Relaxed structures from a DFT study of SiCl4 adsorbed on hydroxylated wurtzite ZnO(0001), with 5.6 bridging OH per nm²

They can include metastable forms and reference structures, such as a clean host or a free molecule. Learned potentials proposed many of the starting structures, and made any amorphous part.

A slab (Cl4H12O54SiZn48), relaxed in r2SCAN+rVV10 with the first 54 atoms held:
119
Lattice="11.174 0 0 -5.587 9.677 0 0 0 33" pbc="T T F"
H 0.863 1.576 5
H 6.45 1.576 5
H 0.863 4.802 5
H 6.45 4.801 5
H 0.863 8.027 5
H 6.45 8.027 5
O 0.86 1.577 5.964
O 6.447 1.577 5.964
O 3.672 3.197 5.997
O 9.259 3.197 5.997
O 0.86 4.803 5.964
O 6.447 4.803 5.964
O -1.915 6.423 5.997
O 3.672 6.423 5.997
O 0.86 8.028 5.964
O 6.447 8.029 5.964
O -1.915 9.648 5.997
O 3.672 9.649 5.997
Zn 4.475 1.585 6.592
Zn 10.062 1.585 6.592
Zn 1.898 3.19 6.626
Zn 7.486 3.19 6.626
Zn -1.112 4.81 6.592
Zn 4.475 4.81 6.592
Zn -3.688 6.416 6.626
Zn 1.899 6.416 6.626
Zn -1.112 8.036 6.592
Zn 4.475 8.036 6.592
Zn -3.688 9.642 6.626
Zn 1.898 9.642 6.626
O 4.606 1.587 8.586
O 10.193 1.587 8.586
O 1.752 3.179 8.559
O 7.339 3.179 8.559
O -0.981 4.812 8.586
O 4.606 4.812 8.586
O 1.752 6.405 8.559
O 7.339 6.405 8.559
O -0.981 8.038 8.586
O 4.606 8.038 8.586
O -3.836 9.63 8.559
O 1.752 9.63 8.559
Zn 3.638 3.2 9.166
Zn 9.225 3.2 9.166
Zn -1.949 6.425 9.166
Zn 3.638 6.425 9.166
Zn -1.949 9.651 9.166
Zn 3.638 9.651 9.166
Zn 0.864 1.565 9.272
Zn 6.451 1.565 9.272
Zn 0.864 4.791 9.272
Zn 6.451 4.79 9.272
Zn 0.864 8.016 9.272
Zn 6.451 8.016 9.272
O 3.627 3.163 11.129
O 9.199 3.216 11.128
O -1.999 6.437 11.132
O 3.586 6.405 11.129
O -2.008 9.665 11.131
O 3.579 9.656 11.133
O 0.861 1.572 11.206
O 6.474 1.579 11.242
O 0.893 4.782 11.236
O 6.474 4.811 11.223
O 0.897 8.017 11.242
O 6.445 8 11.214
Zn 10.137 1.588 11.713
Zn -1.026 4.833 11.697
Zn 4.563 4.794 11.698
Zn 4.539 8.033 11.694
Zn -1.031 8.054 11.674
Zn 4.572 1.564 11.767
Zn 1.817 3.145 11.904
Zn 7.39 3.208 11.919
Zn 1.793 6.393 11.935
Zn -3.846 9.625 11.895
Zn 7.367 6.418 11.965
Zn 1.783 9.645 11.959
O 10.106 1.617 13.639
O 4.523 4.78 13.618
O -1.002 4.911 13.64
O 4.455 8.037 13.615
O -1.026 8.124 13.601
O 4.594 1.507 13.724
O 1.866 3.09 13.879
O 7.461 3.257 13.904
O -3.912 9.604 13.855
O 1.782 6.341 13.99
O 7.394 6.438 13.959
O 1.756 9.643 13.988
Zn -1.823 3.267 14.324
Zn 3.721 6.394 14.334
Zn -1.872 6.506 14.333
Zn -2.038 9.652 14.267
Zn 3.76 3.156 14.407
Zn 0.791 4.655 14.389
Zn 0.735 7.976 14.449
Zn 3.697 9.674 14.352
Zn 6.387 1.699 14.533
Zn 0.691 1.54 14.614
Zn 6.281 4.843 14.582
Zn 6.212 8.035 14.587
O -0.23 3.32 15.66
O 5.422 3.255 15.654
O 5.28 6.45 15.687
O 5.248 9.664 15.698
O -0.564 7.03 15.852
H -1.287 8.341 16.248
O -1.816 9.217 16.252
H 5.354 3.221 16.619
H -0.269 3.324 16.62
H 5.18 6.447 16.643
H -0.323 6.509 16.624
H 5.173 9.675 16.656
Cl 2.539 1.859 16.803
Cl 6.334 0.325 16.895
Si 4.197 0.601 17.494
Cl 4.857 2.282 18.686
Cl -1.853 9.044 19.079

A slab (Cl4H12O54SiZn48), relaxed in r2SCAN+rVV10 with the first 54 atoms held:
119
Lattice="11.174 0 0 -5.587 9.677 0 0 0 33" pbc="T T F"
H 0.863 1.576 5
H 6.45 1.576 5
H 0.863 4.802 5
H 6.45 4.801 5
H 0.863 8.027 5
H 6.45 8.027 5
O 0.86 1.577 5.964
O 6.447 1.577 5.964
O 3.672 3.197 5.997
O 9.259 3.197 5.997
O 0.86 4.803 5.964
O 6.447 4.803 5.964
O -1.915 6.423 5.997
O 3.672 6.423 5.997
O 0.86 8.028 5.964
O 6.447 8.029 5.964
O -1.915 9.648 5.997
O 3.672 9.649 5.997
Zn 4.475 1.585 6.592
Zn 10.062 1.585 6.592
Zn 1.898 3.19 6.626
Zn 7.486 3.19 6.626
Zn -1.112 4.81 6.592
Zn 4.475 4.81 6.592
Zn -3.688 6.416 6.626
Zn 1.899 6.416 6.626
Zn -1.112 8.036 6.592
Zn 4.475 8.036 6.592
Zn -3.688 9.642 6.626
Zn 1.898 9.642 6.626
O 4.606 1.587 8.586
O 10.193 1.587 8.586
O 1.752 3.179 8.559
O 7.339 3.179 8.559
O -0.981 4.812 8.586
O 4.606 4.812 8.586
O 1.752 6.405 8.559
O 7.339 6.405 8.559
O -0.981 8.038 8.586
O 4.606 8.038 8.586
O -3.836 9.63 8.559
O 1.752 9.63 8.559
Zn 3.638 3.2 9.166
Zn 9.225 3.2 9.166
Zn -1.949 6.425 9.166
Zn 3.638 6.425 9.166
Zn -1.949 9.651 9.166
Zn 3.638 9.651 9.166
Zn 0.864 1.565 9.272
Zn 6.451 1.565 9.272
Zn 0.864 4.791 9.272
Zn 6.451 4.79 9.272
Zn 0.864 8.016 9.272
Zn 6.451 8.016 9.272
O 3.619 3.232 11.136
O 9.207 3.157 11.127
O -1.999 6.401 11.128
O 3.599 6.454 11.149
O 3.601 9.622 11.132
O -1.998 9.664 11.128
O 0.897 1.604 11.234
O 6.454 1.567 11.204
O 0.877 4.807 11.215
O 6.473 4.766 11.241
O 0.837 8.011 11.203
O 6.473 8.023 11.259
Zn 10.157 1.545 11.724
Zn 4.556 1.597 11.711
Zn -1.029 4.789 11.701
Zn 4.56 4.847 11.73
Zn -1.059 8.034 11.706
Zn 4.564 8.047 11.794
Zn 7.402 3.135 11.909
Zn 1.812 3.228 11.925
Zn 1.763 6.426 11.919
Zn 7.378 6.383 11.921
Zn 1.762 9.618 11.882
Zn -3.796 9.664 11.927
O 4.53 1.643 13.637
O -1.073 4.744 13.624
O -1.18 8.036 13.626
O 10.191 1.45 13.66
O 4.582 4.951 13.685
O 4.605 8.072 13.763
O 1.702 9.579 13.817
O 1.786 0.051 13.947
O 7.463 3.049 13.901
O 1.878 3.309 13.921
O 7.37 6.303 13.949
O 1.724 6.449 13.889
Zn -1.873 6.369 14.345
Zn 3.598 6.492 14.337
Zn 3.711 0.026 14.366
Zn 9.36 3.089 14.355
Zn 3.779 3.282 14.352
Zn 6.392 4.633 14.399
Zn 6.457 8.028 14.408
Zn 3.575 9.636 14.395
Zn 0.796 1.725 14.454
Zn 6.298 1.501 14.585
Zn 0.674 4.844 14.583
Zn 0.608 8.041 14.551
O -0.22 3.13 15.655
O 5.392 3.308 15.665
O -0.293 6.4 15.67
O -0.298 9.664 15.67
O 3.88 6.763 16.371
O 6.349 7.805 16.359
H 4.823 7.057 16.472
Cl 8.895 0.22 16.631
H -0.341 2.925 16.587
H 5.317 3.417 16.617
H -0.451 6.426 16.618
H 3.406 7.575 16.639
H -0.381 9.646 16.628
Cl 1.821 0.896 17.11
Si -4.168 8.574 17.556
Cl -2.321 7.805 18.053
Cl 5.881 8.555 19.242

A slab (Cl4H12O54SiZn48), relaxed in r2SCAN+rVV10 with the first 54 atoms held:
119
Lattice="11.174 0 0 -5.587 9.677 0 0 0 33" pbc="T T F"
H 0.863 1.576 5
H 6.45 1.576 5
H 0.863 4.802 5
H 6.45 4.801 5
H 0.863 8.027 5
H 6.45 8.027 5
O 0.86 1.577 5.964
O 6.447 1.577 5.964
O 3.672 3.197 5.997
O 9.259 3.197 5.997
O 0.86 4.803 5.964
O 6.447 4.803 5.964
O -1.915 6.423 5.997
O 3.672 6.423 5.997
O 0.86 8.028 5.964
O 6.447 8.029 5.964
O -1.915 9.648 5.997
O 3.672 9.649 5.997
Zn 4.475 1.585 6.592
Zn 10.062 1.585 6.592
Zn 1.898 3.19 6.626
Zn 7.486 3.19 6.626
Zn -1.112 4.81 6.592
Zn 4.475 4.81 6.592
Zn -3.688 6.416 6.626
Zn 1.899 6.416 6.626
Zn -1.112 8.036 6.592
Zn 4.475 8.036 6.592
Zn -3.688 9.642 6.626
Zn 1.898 9.642 6.626
O 4.606 1.587 8.586
O 10.193 1.587 8.586
O 1.752 3.179 8.559
O 7.339 3.179 8.559
O -0.981 4.812 8.586
O 4.606 4.812 8.586
O 1.752 6.405 8.559
O 7.339 6.405 8.559
O -0.981 8.038 8.586
O 4.606 8.038 8.586
O -3.836 9.63 8.559
O 1.752 9.63 8.559
Zn 3.638 3.2 9.166
Zn 9.225 3.2 9.166
Zn -1.949 6.425 9.166
Zn 3.638 6.425 9.166
Zn -1.949 9.651 9.166
Zn 3.638 9.651 9.166
Zn 0.864 1.565 9.272
Zn 6.451 1.565 9.272
Zn 0.864 4.791 9.272
Zn 6.451 4.79 9.272
Zn 0.864 8.016 9.272
Zn 6.451 8.016 9.272
O 3.586 3.158 11.128
O 9.175 3.206 11.135
O -1.963 6.448 11.125
O 3.621 6.393 11.119
O 3.579 9.63 11.134
O -1.99 9.671 11.145
O 0.843 1.565 11.21
O 0.868 4.787 11.209
O 6.487 4.824 11.229
O 0.891 8.004 11.239
O 6.461 8.045 11.21
O 6.468 1.576 11.272
Zn 10.122 1.577 11.71
Zn -1.03 4.821 11.715
Zn 4.561 4.766 11.68
Zn 4.56 8.02 11.706
Zn -1.027 8.064 11.724
Zn 4.55 1.587 11.797
Zn 1.761 3.168 11.913
Zn 7.379 3.215 11.931
Zn 1.814 6.366 11.896
Zn 7.401 6.463 11.899
Zn 1.786 9.614 11.938
Zn -3.818 9.654 11.934
O 10.007 1.57 13.635
O 4.587 4.664 13.601
O -1.07 4.859 13.641
O 4.521 7.973 13.629
O -0.999 8.135 13.665
O 4.581 1.6 13.765
O 1.736 -0.001 13.902
O 1.708 3.141 13.864
O 1.883 6.288 13.876
O -3.718 6.537 13.876
O 7.37 3.287 13.986
O 1.769 9.553 13.998
Zn 3.773 6.301 14.327
Zn 3.614 0.003 14.377
Zn 6.436 1.593 14.395
Zn -1.864 3.235 14.355
Zn 3.583 3.18 14.403
Zn 6.359 4.971 14.368
Zn -1.822 6.501 14.37
Zn 0.796 7.852 14.404
Zn 3.715 9.585 14.355
Zn 0.62 1.574 14.578
Zn 0.7 4.747 14.588
Zn 6.274 8.065 14.601
O 5.361 6.305 15.618
O -0.303 3.192 15.692
O -0.137 6.469 15.653
O 5.281 9.616 15.69
O -1.477 9.596 16.292
O 6.12 1.606 16.411
H 5.412 0.907 16.495
H 5.185 6.046 16.529
H 5.611 2.412 16.637
Cl 3.709 3.626 16.628
H -0.195 6.558 16.61
H -0.367 3.19 16.651
H 5.228 9.605 16.651
Cl -3.207 7.256 17.049
Si -2.177 8.986 17.555
Cl 2.021 0.525 18.425
Cl -0.82 8.441 18.981
